Relaxed point defects in Nb7B4C4 (Immm)

Each is one defect in a periodic cell, named by the atoms that it adds and removes. Nearby atoms may have rearranged, and its site needn't be the most stable one. Unless it was free, the lattice is the bulk crystal's, which may come from another functional.

One interstitial H atom (B8C8HNb14), relaxed in r2SCAN with the lattice free:
31
Lattice="1.5748 4.8427 16.2223 -6.2973 -6.4538 -32.4457 -9.4453 -9.6857 -32.4449" pbc="T T T"
Nb -14.197 -12.92 -53.503
B -12.633 -12.932 -49.579
Nb -11.048 -11.315 -48.655
Nb -12.622 -11.318 -46.02
C -11.048 -9.699 -41.707
Nb -11.046 -9.701 -39.441
C -11.046 -9.698 -37.26
Nb -9.475 -8.092 -37.299
H -9.472 -7.507 -35.43
B -9.473 -8.108 -34.173
B -7.898 -8.091 -31.514
B -9.474 -8.091 -30.578
Nb -7.9 -6.474 -29.798
C -7.9 -6.474 -27.678
Nb -7.899 -6.473 -25.513
C -6.325 -4.857 -25.483
C -7.899 -6.474 -23.234
Nb -6.327 -4.859 -23.218
C -6.328 -4.855 -21.036
Nb -6.34 -4.859 -18.886
B -4.751 -3.253 -18.079
B -6.314 -3.246 -17.134
Nb -4.75 -1.645 -16.211
B -3.178 -3.249 -15.291
B -4.751 -3.247 -14.349
Nb -4.751 -3.246 -11.45
C -3.177 -1.631 -11.458
Nb -3.177 -1.63 -9.302
C -3.177 -1.627 -7.022
Nb -1.588 -0.015 -2.664
Nb -0.028 1.596 4.773
